Relaxed point defects in Lu2GeO5 (C2/c)

Each is one defect in a periodic cell, named by the atoms that it adds and removes. Nearby atoms may have rearranged, and its site needn't be the most stable one. Unless it was free, the lattice is the bulk crystal's, which may come from another functional.

One O vacancy (Ge12Lu24O59, charge +1, atomic moments summing to 0.7 μB), loosely relaxed in r2SCAN:
95
Lattice="-5.4055 0 8.745 -7.3431 10.1026 0.0125 -7.3431 -10.1026 0.0125" pbc="T T T"
Lu -8.107 -8.626 0.298
Lu -8.065 -1.696 0.321
Lu -8.052 4.977 0.311
O -10.588 0.501 0.422
O -3.275 3.885 0.444
O -3.411 -2.878 0.471
O -8.13 -4.049 0.927
O -8.122 2.701 0.944
O -8.174 9.387 0.86
O -6.803 -0.044 1.133
O -6.826 6.675 1.139
Lu -10.229 -4.246 1.447
Lu -2.915 -0.921 1.437
Lu -10.193 2.474 1.445
O -5.482 -4.631 1.533
O -12.79 -1.052 1.53
O -2.697 1.297 1.51
O -9.986 4.68 1.524
O -9.993 -2.035 1.557
O -5.461 2.336 1.571
Ge -11.097 -0.636 1.665
Ge -3.761 2.72 1.668
Ge -11.144 6.014 1.695
O -14.766 1.402 2.629
Ge -13.596 2.785 2.577
Ge -6.28 -0.627 2.707
Ge -6.28 6.093 2.705
O -7.4 -2.009 2.838
O -11.932 2.3 2.844
O -11.936 -4.438 2.872
O -4.597 -1.066 2.871
Lu -14.491 -0.861 2.942
O -7.393 4.72 2.892
Lu -7.175 -4.198 2.986
Lu -7.137 2.538 3.018
O -10.515 -6.772 3.226
O -10.531 -0.01 3.212
O -10.599 6.642 3.25
O -9.244 -4.038 3.508
O -9.226 2.707 3.515
O -9.214 9.437 3.482
O -14.099 -2.828 3.931
O -6.765 0.529 3.938
O -14.162 3.854 3.87
Lu -9.343 -8.469 4.069
Lu -9.359 -1.734 4.058
Lu -9.327 4.986 4.115
Lu -10.753 -4.996 4.707
Lu -10.747 1.748 4.689
Lu -10.722 8.469 4.694
O -5.985 -3.907 4.824
O -13.342 -0.482 4.801
O -5.948 2.859 4.947
O -10.837 -9.447 5.256
O -10.873 -2.693 5.256
O -10.852 4.032 5.283
O -9.578 0.031 5.545
O -9.516 6.761 5.529
O -9.606 -6.729 5.569
Lu -12.945 -2.468 5.781
Lu -5.564 0.827 5.775
Lu -12.941 4.207 5.79
O -8.143 -2.285 5.877
O -5.325 -1.373 5.92
O -15.493 1.093 5.907
O -12.686 2.029 5.904
O -12.705 -4.701 6.04
Ge -6.465 -2.738 6.045
O -8.127 4.393 6.002
Ge -13.808 0.66 6.056
Ge -13.785 -6.128 6.227
Ge -9.011 -6.099 7.106
Ge -16.321 -2.723 7.102
Ge -8.991 0.664 7.081
O -10.06 -4.656 7.185
O -14.628 -2.309 7.23
O -17.428 -1.328 7.205
O -7.293 1.091 7.18
O -14.649 4.371 7.22
Lu -9.837 -2.442 7.289
Lu -17.208 0.889 7.33
O -10.097 2.043 7.253
Lu -9.886 4.25 7.35
O -13.264 0.06 7.616
O -13.306 6.769 7.632
O -13.183 -6.643 7.844
O -11.967 4.031 7.848
O -11.943 -9.446 7.859
O -11.933 -2.636 7.86
Lu -12.025 -4.78 8.348
O -16.832 -3.859 8.342
O -9.421 -0.513 8.309
O -16.87 2.871 8.37
Lu -12.028 8.436 8.429
Lu -12.043 1.756 8.468

One interstitial Lu atom (Ge12Lu25O60, charge +2, atomic moments summing to 0.7 μB), loosely relaxed in r2SCAN:
97
Lattice="-5.4055 0 8.745 -7.3431 10.1026 0.0125 -7.3431 -10.1026 0.0125" pbc="T T T"
Lu -8.505 -8.159 0.17
Lu -7.989 -1.798 0.28
Lu -8.019 4.984 0.346
O -3.253 -2.9 0.434
O -10.849 0.603 0.428
O -3.06 3.674 0.379
O -8.112 -4.083 0.918
O -8.067 2.682 0.923
O -8.08 9.562 0.858
Lu -12.982 1.361 1.01
O -6.789 -0.069 1.107
O -6.869 -6.899 1.24
O -6.801 6.757 1.165
O -10.021 -2.119 1.278
Lu -10.189 -4.33 1.404
Lu -2.82 -0.925 1.411
O -12.789 -0.852 1.523
O -5.449 2.37 1.542
Lu -10.081 2.526 1.461
O -5.451 -4.472 1.586
Ge -11.005 -0.723 1.602
O -9.983 4.683 1.553
O -2.685 1.3 1.662
Ge -3.768 2.727 1.72
Ge -11.103 6.069 1.69
Ge -6.258 -0.675 2.67
O -11.912 2.181 2.725
Ge -6.256 6.074 2.707
O -11.916 -4.485 2.813
O -7.405 -2.039 2.813
O -4.578 -1.134 2.793
O -7.396 4.708 2.799
O -14.506 1.326 2.931
Lu -7.208 -4.234 2.991
Lu -14.498 -0.916 3.016
Lu -7.127 2.492 2.986
O -10.371 -0.089 3.103
Ge -13.672 2.991 3.075
O -10.444 -6.702 3.214
O -10.497 6.694 3.215
O -9.28 -3.961 3.455
O -9.213 2.689 3.495
O -9.2 9.397 3.465
O -6.722 0.486 3.909
Lu -9.238 -8.45 3.989
O -14.082 -2.878 3.955
Lu -9.302 -1.762 4.108
Lu -9.354 4.987 4.08
O -7.511 -6.248 4.176
Lu -10.774 1.723 4.612
Lu -10.735 8.434 4.642
Lu -10.698 -5.019 4.7
O -5.95 -3.921 4.806
O -13.167 -0.557 4.78
O -5.931 2.849 4.816
O -10.834 -9.505 5.146
O -10.805 -2.728 5.292
O -10.878 4.001 5.254
O -9.631 0.016 5.497
O -9.575 6.756 5.554
Lu -5.553 0.864 5.739
O -9.791 -6.987 5.758
O -12.656 -4.701 5.798
Lu -12.883 -2.528 5.796
O -15.41 0.96 5.796
O -12.688 2.021 5.84
Lu -12.994 4.197 5.842
O -8.108 -2.283 5.907
O -8.15 4.41 5.87
Ge -13.789 -6.043 5.995
Ge -6.432 -2.751 6.033
O -5.308 -1.36 5.993
Ge -13.718 0.585 5.994
Ge -9.025 0.619 7.023
Lu -17.139 0.883 7.041
Ge -16.324 -2.75 7.116
O -7.341 1.122 7.064
Ge -9.069 -6.196 7.17
O -10.064 -4.731 7.193
O -14.619 -2.349 7.189
O -10.111 2.006 7.246
Lu -9.82 -2.523 7.325
O -17.415 -1.327 7.29
O -14.696 4.21 7.331
Lu -9.871 4.194 7.276
O -13.295 -6.548 7.608
O -13.242 0.025 7.591
O -13.288 6.709 7.613
O -11.921 -9.215 7.845
O -11.959 4.031 7.832
O -11.899 -2.764 7.865
O -16.788 -3.972 8.309
O -9.376 -0.539 8.291
Lu -12.022 1.712 8.445
Lu -12.085 8.429 8.413
Lu -11.991 -4.986 8.478
O -17.011 2.825 8.483
